Relaxed structures from a DFT study of gaseous Ga(NH3); name: amminegallium

They can include metastable forms and fragments. An ion may have rearranged or come apart. Learned potentials proposed many of the starting structures.

The neutral form of Ga(NH3) (1 Ga, 3 H and 1 N atoms, doublet), relaxed in ωB97X-D3(BJ):
5
pbc="F F F"
Ga 0.651 -0.41 2.034
N -0.077 0.037 -0.263
H -1.071 0.236 -0.26
H 0.098 -0.727 -0.904
H 0.399 0.864 -0.607

The cation of Ga(NH3) (1 Ga, 3 H and 1 N atoms, charge +1, singlet), relaxed in ωB97X-D3(BJ):
5
pbc="F F F"
Ga 0.63 -0.416 1.914
N -0.068 0.045 -0.207
H -1.069 0.235 -0.254
H 0.109 -0.726 -0.851
H 0.398 0.862 -0.601

The anion of Ga(NH3) (1 Ga, 3 H and 1 N atoms, charge -1, triplet), relaxed in ωB97X-D3(BJ):
5
pbc="F F F"
Ga -0.659 0.685 2.188
N 0.247 -0.258 -0.824
H 0.175 -1.029 -0.167
H -0.658 0.204 -0.797
H 0.897 0.398 -0.4
